Relaxed point defects in NdCuGe (P63/mmc)

Each is one defect in a periodic cell, named by the atoms that it adds and removes. Nearby atoms may have rearranged, and its site needn't be the most stable one. Unless it was free, the lattice is the bulk crystal's, which may come from another functional.

One Nd vacancy (Cu28Ge28Nd27), relaxed in r2SCAN:
83
Lattice="-8.4318 -7.3021 0 10.5397 -3.6511 0 0 0 16.2639" pbc="T T T"
Nd -4.215 -7.313 0.013
Nd 0.009 -7.296 0.013
Nd 4.215 -7.295 0.016
Nd 2.114 -3.654 0.016
Nd 6.318 -3.655 0.016
Nd -2.118 -3.646 0.013
Nd 0 0 0.088
Ge -0.019 -9.721 1.931
Ge -6.301 -6.076 1.931
Ge -0.004 -2.459 1.931
Ge -2.108 -6.085 2.017
Ge 2.11 -6.081 2.031
Ge 6.319 -6.085 2.031
Ge 4.218 -2.438 2.031
Cu -2.116 -8.515 2.066
Cu 2.111 -8.546 2.061
Cu -4.208 -4.863 2.066
Cu 0 -4.877 2.066
Cu 4.216 -4.868 2.107
Cu 8.453 -4.852 2.061
Cu 2.083 -1.206 2.061
Nd 4.186 -7.351 4.066
Nd -4.257 -7.295 4.066
Nd 0.014 -7.341 4.066
Nd 6.382 -3.653 4.066
Nd -2.081 -3.62 4.066
Nd 2.08 -3.6 4.066
Cu 4.216 -4.868 6.025
Cu -2.116 -8.515 6.066
Cu 2.111 -8.546 6.071
Ge -2.108 -6.085 6.115
Ge 2.11 -6.081 6.101
Ge 6.319 -6.085 6.101
Cu -4.208 -4.863 6.066
Cu 0 -4.877 6.066
Cu 8.453 -4.852 6.071
Ge 4.218 -2.438 6.101
Cu 2.083 -1.206 6.071
Ge -0.019 -9.721 6.201
Ge -6.301 -6.076 6.201
Ge -0.004 -2.459 6.201
Nd 0 0 8.044
Nd -4.215 -7.313 8.119
Nd 0.009 -7.296 8.119
Nd 4.215 -7.295 8.116
Nd 2.114 -3.654 8.116
Nd 6.318 -3.655 8.116
Nd -2.118 -3.646 8.119
Cu 0.004 -9.736 10.131
Ge -2.112 -8.516 10.141
Ge 2.11 -8.52 10.137
Cu -6.326 -6.088 10.131
Ge -4.212 -4.866 10.141
Ge 0 -4.873 10.141
Ge 4.216 -4.868 10.143
Ge 8.432 -4.866 10.137
Cu -0.002 -2.431 10.131
Ge 2.106 -1.218 10.137
Cu -2.108 -6.085 10.154
Cu 2.109 -6.086 10.162
Cu 6.324 -6.084 10.162
Cu 4.214 -2.434 10.162
Nd -4.224 -7.295 12.198
Nd -0.002 -7.313 12.198
Nd 4.219 -7.313 12.198
Nd -2.098 -3.647 12.198
Nd 2.096 -3.648 12.198
Nd 6.332 -3.642 12.198
Nd 0 0 12.198
Cu -2.108 -6.085 14.242
Cu 2.109 -6.086 14.234
Cu 6.324 -6.084 14.234
Cu 4.214 -2.434 14.234
Cu 0.004 -9.736 14.265
Ge -2.112 -8.516 14.255
Ge 2.11 -8.52 14.259
Cu -6.326 -6.088 14.265
Ge -4.212 -4.866 14.255
Ge 0 -4.873 14.255
Ge 4.216 -4.868 14.252
Ge 8.432 -4.866 14.259
Cu -0.002 -2.431 14.265
Ge 2.106 -1.218 14.259

One Cu vacancy (Cu27Ge28Nd28), relaxed in r2SCAN:
83
Lattice="-8.4318 -7.3021 0 10.5397 -3.6511 0 0 0 16.2639" pbc="T T T"
Nd 2.108 -10.91 0.044
Nd -4.204 -7.302 0.001
Nd 0.038 -7.324 0.044
Nd 4.178 -7.324 0.044
Nd -2.108 -3.651 0.004
Nd 6.318 -3.661 0.001
Nd 2.102 -3.641 0.001
Ge -0.04 -9.754 2.013
Cu -2.118 -8.518 2.048
Ge -6.289 -6.111 2.013
Ge -2.093 -6.084 1.995
Ge 6.318 -6.098 1.995
Ge 2.113 -6.042 2.013
Cu 4.222 -4.86 2.048
Ge -0.008 -2.422 1.995
Ge 4.216 -2.434 1.992
Cu 2.112 -1.226 2.048
Cu -4.205 -4.879 2.05
Cu 0.004 -4.853 2.05
Cu 8.417 -4.872 2.05
Nd 2.108 -10.909 4.016
Nd 0.038 -7.324 4.016
Nd 4.178 -7.324 4.016
Nd -4.197 -7.307 4.062
Nd -2.108 -3.651 4.062
Nd 6.31 -3.665 4.062
Nd 2.102 -3.632 4.062
Ge 0.006 -9.733 6.127
Cu -2.1 -8.517 6.063
Cu 2.108 -8.519 6.067
Ge -6.329 -6.082 6.127
Ge -2.1 -6.086 6.119
Ge 2.108 -6.091 6.127
Ge 6.319 -6.091 6.119
Cu -4.219 -4.869 6.059
Cu 0.003 -4.87 6.059
Cu 4.213 -4.876 6.063
Cu 8.432 -4.864 6.059
Ge -0.003 -2.427 6.119
Ge 4.216 -2.434 6.129
Cu 2.102 -1.211 6.063
Nd -4.218 -7.302 8.121
Nd -0.004 -7.298 8.13
Nd 4.221 -7.3 8.13
Nd -2.108 -3.651 8.121
Nd 2.109 -3.653 8.121
Nd 6.325 -3.65 8.121
Nd -0.001 -0.006 8.13
Ge -2.109 -8.52 10.132
Ge 2.108 -8.519 10.144
Ge -4.215 -4.869 10.131
Ge 0.001 -4.867 10.131
Ge 4.216 -4.867 10.132
Ge 8.431 -4.868 10.131
Ge 2.109 -1.217 10.132
Cu 0 -9.736 10.186
Cu -6.324 -6.085 10.186
Cu -2.109 -6.085 10.186
Cu 2.108 -6.085 10.186
Cu 6.324 -6.084 10.186
Cu 0 -2.435 10.186
Cu 4.216 -2.434 10.189
Nd -4.219 -7.3 12.205
Nd 0 -7.301 12.207
Nd 4.217 -7.302 12.207
Nd -2.108 -3.651 12.203
Nd 2.108 -3.655 12.205
Nd 6.327 -3.65 12.205
Nd -0.001 -0.001 12.207
Cu 0.003 -9.736 14.234
Cu -6.325 -6.083 14.234
Cu -2.105 -6.085 14.228
Cu 2.107 -6.087 14.234
Cu 6.322 -6.088 14.228
Cu -0.001 -2.431 14.228
Cu 4.216 -2.434 14.217
Ge -2.101 -8.515 14.27
Ge 2.108 -8.519 14.286
Ge -4.22 -4.864 14.27
Ge -0.001 -4.874 14.27
Ge 4.216 -4.876 14.27
Ge 8.437 -4.867 14.27
Ge 2.101 -1.213 14.27

One Ge vacancy (Cu28Ge27Nd28, net moment 4 μB), relaxed in r2SCAN:
83
Lattice="-8.4318 -7.3021 0 10.5397 -3.6511 0 0 0 16.2639" pbc="T T T"
Ge 0.003 -9.735 2.013
Cu -2.108 -8.52 2.038
Cu 2.108 -8.519 2.04
Ge -6.326 -6.083 2.013
Ge -2.107 -6.087 2.006
Ge 2.107 -6.088 2.013
Ge 6.322 -6.085 2.006
Cu -4.216 -4.868 2.037
Cu 0 -4.869 2.037
Cu 4.215 -4.868 2.038
Cu 8.432 -4.868 2.037
Ge 0.001 -2.432 2.006
Ge 4.216 -2.434 2.004
Cu 2.108 -1.216 2.038
Nd 2.109 -10.949 4.066
Nd -4.218 -7.299 4.067
Nd 0.003 -7.305 4.066
Nd 4.212 -7.303 4.066
Nd -2.108 -3.651 4.064
Nd 2.106 -3.654 4.067
Nd 6.327 -3.651 4.067
Cu -2.106 -8.52 6.093
Cu 2.108 -8.519 6.135
Ge -2.105 -6.085 6.126
Ge 6.323 -6.087 6.126
Cu -4.218 -4.87 6.094
Cu 0.003 -4.868 6.094
Cu 4.214 -4.869 6.093
Cu 8.431 -4.865 6.094
Ge -0.002 -2.432 6.126
Ge 4.216 -2.434 6.109
Cu 2.108 -1.215 6.093
Ge 0.011 -9.73 6.158
Ge -6.335 -6.079 6.158
Ge 2.108 -6.098 6.158
Nd -4.209 -7.303 8.126
Nd -0.026 -7.291 8.139
Nd 4.238 -7.285 8.139
Nd -2.108 -3.651 8.13
Nd 6.32 -3.657 8.126
Nd 2.105 -3.645 8.126
Nd 0.003 -0.028 8.139
Ge -2.106 -8.509 10.109
Ge -0.027 -4.897 10.108
Ge 4.224 -4.875 10.109
Ge 8.47 -4.877 10.108
Ge -4.227 -4.83 10.108
Ge 2.098 -1.22 10.109
Cu -0.026 -9.756 10.22
Cu -6.294 -6.097 10.22
Cu -2.145 -6.085 10.219
Cu 2.103 -6.053 10.22
Cu 6.343 -6.053 10.219
Cu 0.018 -2.466 10.219
Cu 4.216 -2.434 10.227
Nd -4.215 -7.301 12.206
Nd -0.031 -7.287 12.203
Nd 4.244 -7.283 12.203
Nd -2.108 -3.651 12.203
Nd 2.106 -3.651 12.206
Nd 6.325 -3.653 12.206
Nd 0.003 -0.034 12.203
Cu 0.003 -9.735 14.14
Cu -6.327 -6.084 14.14
Cu 2.108 -6.088 14.14
Ge 2.108 -8.519 14.187
Cu -2.109 -6.083 14.171
Cu 6.326 -6.085 14.171
Cu -0.001 -2.436 14.171
Cu 4.216 -2.434 14.176
Ge -2.107 -8.517 14.287
Ge -4.218 -4.867 14.288
Ge 0 -4.871 14.288
Ge 4.218 -4.87 14.287
Ge 8.434 -4.867 14.288
Ge 2.105 -1.218 14.287
Nd 2.11 -10.949 16.256
Nd -4.221 -7.299 16.255
Nd 0.003 -7.306 16.256
Nd 4.211 -7.303 16.256
Nd -2.108 -3.651 16.259
Nd 2.108 -3.657 16.255
Nd 6.329 -3.648 16.255
